Relaxed point defects in VFeB6 (Pmn21)

Each is one defect in a periodic cell, named by the atoms that it adds and removes. Nearby atoms may have rearranged, and its site needn't be the most stable one. Unless it was free, the lattice is the bulk crystal's, which may come from another functional.

Cu in place of one B atom (B287CuFe48V48), relaxed in r2SCAN:
384
Lattice="-8.9814 0 5.2297 8.9814 0 5.2297 0 30.1548 0" pbc="T T T"
Fe 0.001 5.631 0.016
V 0.001 10.488 0.053
V 0.001 13.549 0.094
V 0 16.55 0.097
V 0 19.518 0.098
B -1.496 -0.001 0.975
B 1.498 -0.001 0.975
B -1.496 4.51 0.971
B 1.498 4.51 0.971
B -1.496 9.094 0.975
B 1.497 9.094 0.975
B -1.496 12.055 0.964
B 1.498 12.055 0.964
B -1.496 15.057 0.967
B 1.497 15.057 0.967
B -1.497 18.055 0.968
B 1.498 18.056 0.968
B -1.504 25.615 0.959
B 1.505 25.615 0.959
B 0.001 2.253 1.639
B 0 23.374 1.649
B 0.001 27.887 1.635
B 0.001 6.748 1.659
B -2.993 12.076 1.834
B 0.001 12.076 1.834
B 2.994 12.076 1.834
B -2.992 15.067 1.84
B 0.001 15.069 1.841
B 2.993 15.066 1.84
B -3.001 18.072 1.84
B 0 18.093 1.848
B 3.002 18.072 1.84
B -2.993 0.405 1.945
B 0.001 0.403 1.945
B 2.995 0.405 1.945
B -2.993 4.879 1.938
B 0.001 4.879 1.938
B 2.995 4.879 1.938
B -2.993 9.205 1.863
B 0.001 9.205 1.863
B 2.995 9.205 1.863
B -2.991 21.347 1.876
B 2.991 21.347 1.875
Cu 0 21.409 1.949
B -2.996 26.043 1.926
B 0 26.048 1.928
B 2.997 26.043 1.926
Fe -1.496 3.388 2.611
Fe 1.497 3.388 2.611
Fe -1.496 7.807 2.584
Fe 1.498 7.807 2.584
Fe -4.489 24.539 2.623
Fe 4.49 24.539 2.623
Fe -1.508 24.583 2.627
Fe 1.509 24.583 2.627
Fe -1.497 29.041 2.612
Fe 1.498 29.04 2.612
V -4.49 10.632 2.717
V -1.497 10.63 2.718
V 1.498 10.63 2.718
V 4.492 10.632 2.717
V -4.49 13.579 2.71
V -1.496 13.576 2.709
V 1.497 13.576 2.71
V 4.491 13.579 2.71
V -4.491 16.577 2.711
V -1.497 16.57 2.71
V 1.498 16.571 2.71
V 4.492 16.577 2.711
V -1.561 19.569 2.721
V 1.561 19.57 2.72
V -4.491 19.651 2.674
V 4.492 19.651 2.673
B -2.993 1.874 3.285
B 0.001 1.874 3.285
B 2.994 1.874 3.285
B -2.993 6.388 3.319
B 0.001 6.388 3.319
B 2.995 6.388 3.319
B -2.981 23.042 3.297
B 2.982 23.043 3.297
B 0 23.103 3.29
B -2.997 27.531 3.283
B 0.001 27.536 3.285
B 2.998 27.531 3.283
B -5.987 0.022 3.591
B -2.993 0.023 3.591
B 0.001 0.022 3.591
B 2.995 0.023 3.591
B 5.989 0.022 3.591
B -5.987 4.561 3.589
B -2.993 4.561 3.589
B 0.001 4.561 3.589
B 2.995 4.561 3.589
B 5.989 4.561 3.589
B -5.987 9.136 3.575
B -2.993 9.136 3.575
B 0.001 9.136 3.575
B 2.995 9.136 3.575
B 5.988 9.136 3.575
B -5.987 12.086 3.575
B -2.993 12.086 3.575
B 0.001 12.086 3.575
B 2.994 12.086 3.575
B 5.988 12.086 3.575
B -5.988 15.069 3.582
B -2.992 15.069 3.581
B 0.001 15.07 3.581
B 2.993 15.069 3.581
B 5.989 15.069 3.582
B -5.988 18.072 3.58
B -3 18.065 3.584
B 0 18.077 3.588
B 3.001 18.065 3.584
B 5.989 18.072 3.58
B -2.993 21.043 3.596
B 2.993 21.044 3.596
B -5.977 21.053 3.581
B 5.978 21.053 3.581
B -5.985 25.667 3.577
B -2.996 25.668 3.58
B 0.001 25.668 3.577
B 2.998 25.668 3.579
B 5.986 25.667 3.577
B 0 20.928 3.746
B -4.49 2.286 4.252
B -1.496 2.286 4.252
B 1.498 2.286 4.252
B 4.492 2.286 4.252
B -4.49 6.875 4.297
B -1.496 6.876 4.297
B 1.498 6.876 4.297
B 4.492 6.875 4.297
B -4.483 23.411 4.264
B -1.484 23.426 4.26
B 1.485 23.426 4.26
B 4.484 23.411 4.264
B -4.49 27.927 4.251
B -1.498 27.923 4.251
B 1.499 27.923 4.251
B 4.491 27.927 4.251
B -7.484 8.796 4.49
B -4.49 8.796 4.49
B -1.496 8.797 4.489
B 1.498 8.797 4.489
B 4.492 8.796 4.49
B 7.485 8.796 4.49
B -7.484 12.052 4.454
B -4.49 12.053 4.454
B -1.496 12.052 4.455
B 1.498 12.052 4.455
B 4.492 12.053 4.454
B 7.485 12.052 4.454
B -7.484 15.062 4.457
B -4.49 15.059 4.455
B -1.496 15.06 4.455
B 1.497 15.06 4.455
B 4.491 15.059 4.455
B 7.485 15.062 4.457
B -4.492 18.044 4.452
B -1.498 18.043 4.462
B 1.499 18.043 4.462
B 4.493 18.044 4.452
B -7.485 18.059 4.455
B 7.486 18.059 4.455
B -7.48 20.948 4.459
B -4.484 20.945 4.479
B -1.508 20.919 4.506
B 1.509 20.919 4.506
B 4.485 20.945 4.479
B 7.481 20.948 4.459
B -7.478 25.296 4.541
B -4.491 25.289 4.543
B -1.499 25.301 4.544
B 1.5 25.301 4.544
B 4.492 25.289 4.543
B 7.479 25.296 4.541
B -7.484 4.136 4.551
B -4.49 4.136 4.551
B -1.496 4.136 4.551
B 1.498 4.136 4.551
B 4.492 4.136 4.551
B 7.486 4.136 4.551
B -7.484 29.773 4.559
B -4.49 29.776 4.56
B -1.497 29.774 4.559
B 1.498 29.774 4.559
B 4.492 29.776 4.56
B 7.485 29.773 4.559
Fe -8.981 1.139 5.229
Fe -5.987 1.139 5.229
Fe -2.993 1.139 5.229
Fe 0.001 1.138 5.229
Fe 2.994 1.139 5.229
Fe 5.989 1.139 5.229
Fe -5.987 5.631 5.246
Fe -2.993 5.631 5.246
Fe 0.001 5.631 5.246
Fe 2.995 5.631 5.246
Fe 5.988 5.631 5.246
Fe -5.984 22.342 5.191
Fe 5.985 22.342 5.191
Fe -2.983 22.353 5.193
Fe 0 22.363 5.201
Fe 2.984 22.353 5.193
Fe -5.981 26.797 5.217
Fe -2.998 26.793 5.22
Fe 0.001 26.791 5.22
Fe 2.999 26.793 5.22
Fe 5.982 26.797 5.217
V -5.987 10.488 5.284
V -2.993 10.488 5.284
V 0.001 10.488 5.285
V 2.995 10.488 5.284
V 5.988 10.488 5.284
V -5.987 13.548 5.322
V -2.995 13.545 5.324
V 0.001 13.547 5.321
V 2.996 13.545 5.324
V 5.989 13.548 5.322
V -5.986 16.544 5.328
V -2.993 16.544 5.325
V 0 16.544 5.332
V 2.994 16.544 5.325
V 5.987 16.544 5.328
V -5.965 19.493 5.312
V -3 19.491 5.337
V 3.001 19.491 5.337
V 5.965 19.493 5.312
V 0 19.478 5.379
B -7.484 2.65 5.901
B 7.485 2.65 5.901
B -4.49 2.65 5.901
B -1.496 2.65 5.901
B 1.498 2.65 5.901
B 4.492 2.65 5.901
B -7.484 7.124 5.92
B -4.49 7.124 5.92
B -1.496 7.123 5.921
B 1.498 7.123 5.921
B 4.492 7.124 5.92
B 7.485 7.124 5.92
B -7.485 23.79 5.916
B -4.491 23.774 5.925
B -1.495 23.783 5.925
B 1.495 23.783 5.925
B 4.492 23.774 5.925
B 7.486 23.79 5.916
B -7.483 28.302 5.898
B -4.49 28.307 5.898
B -1.497 28.302 5.898
B 1.498 28.302 5.898
B 4.491 28.307 5.898
B 7.484 28.302 5.898
B -7.391 20.942 6.137
B 7.392 20.942 6.137
B -4.49 0.002 6.206
B -1.496 -0.001 6.206
B 1.498 -0.001 6.206
B 4.491 0.002 6.206
B -4.49 4.51 6.201
B -1.496 4.51 6.201
B 1.498 4.51 6.201
B 4.492 4.51 6.201
B -4.49 9.093 6.205
B -1.496 9.094 6.205
B 1.498 9.094 6.205
B 4.491 9.093 6.205
B -4.49 12.055 6.194
B -1.496 12.055 6.194
B 1.497 12.055 6.194
B 4.492 12.055 6.194
B -4.491 15.055 6.196
B -1.497 15.055 6.196
B 1.498 15.055 6.196
B 4.492 15.055 6.196
B -4.487 18.039 6.194
B -1.499 18.034 6.201
B 1.5 18.034 6.201
B 4.487 18.039 6.194
B -4.482 21.01 6.191
B -1.502 21.01 6.208
B 1.503 21.01 6.208
B 4.482 21.01 6.191
B -4.492 25.608 6.194
B -1.499 25.612 6.191
B 1.5 25.612 6.191
B 4.493 25.608 6.194
B -5.987 2.254 6.868
B -2.993 2.254 6.868
B 0.001 2.254 6.868
B 2.994 2.254 6.868
B 5.989 2.254 6.868
B -5.987 6.748 6.889
B -2.993 6.748 6.889
B 0.001 6.748 6.889
B 2.995 6.748 6.889
B 5.989 6.748 6.889
B -5.993 23.289 6.901
B -2.993 23.293 6.901
B 0 23.301 6.893
B 2.994 23.293 6.901
B 5.994 23.288 6.901
B -5.984 27.89 6.864
B -2.995 27.89 6.864
B 0.001 27.886 6.865
B 2.996 27.89 6.864
B 5.986 27.89 6.864
B -2.993 9.205 7.093
B 0.001 9.205 7.092
B 2.995 9.205 7.093
B -2.993 12.076 7.064
B 0.001 12.076 7.065
B 2.994 12.076 7.064
B -2.993 15.065 7.07
B 0.001 15.064 7.072
B 2.994 15.065 7.07
B -2.993 18.077 7.075
B 0 18.074 7.08
B 2.994 18.077 7.075
B -2.996 21.361 7.104
B 0 21.362 7.1
B 2.997 21.362 7.104
B -2.993 0.405 7.175
B 0.001 0.403 7.175
B 2.994 0.405 7.175
B -2.993 4.879 7.167
B 0.001 4.879 7.167
B 2.995 4.879 7.167
B -2.996 26.039 7.155
B 0.001 26.038 7.158
B 2.998 26.039 7.155
Fe -4.49 3.388 7.841
Fe -1.496 3.388 7.841
Fe 1.498 3.388 7.841
Fe 4.492 3.388 7.841
Fe -4.49 7.807 7.814
Fe -1.496 7.807 7.814
Fe 1.498 7.807 7.814
Fe 4.492 7.807 7.814
Fe -1.509 24.556 7.846
Fe 1.51 24.556 7.846
Fe -4.49 29.043 7.842
Fe -1.496 29.038 7.842
Fe 1.498 29.038 7.842
Fe 4.491 29.043 7.842
V -1.496 10.63 7.948
V 1.498 10.63 7.948
V -1.496 13.578 7.94
V 1.497 13.578 7.94
V -1.495 16.578 7.943
V 1.496 16.578 7.943
V -1.496 19.651 7.908
V 1.497 19.651 7.908
B -2.993 1.874 8.514
B 0.001 1.873 8.514
B 2.994 1.874 8.514
B -2.993 6.388 8.549
B 0.001 6.388 8.549
B 2.995 6.388 8.549
B -2.999 23.036 8.525
B 3 23.036 8.525
B 0.001 23.061 8.498
B -2.996 27.53 8.512
B 0.001 27.526 8.513
B 2.997 27.53 8.512
B 0.001 0.021 8.821
B 0.001 4.561 8.818
B 0.001 9.136 8.805
B 0.001 12.086 8.805
B 0.001 15.072 8.813
B 0 18.078 8.815
B 0 21.068 8.819
B 0.001 25.657 8.808
B -1.496 2.285 9.482
B 1.497 2.285 9.482
B -1.496 6.875 9.527
B 1.498 6.875 9.527
B -1.5 23.424 9.482
B 1.501 23.424 9.482
B -1.497 27.921 9.48
B 1.498 27.921 9.48
Fe 0 22.42 10.331
Fe 0.001 26.79 10.448
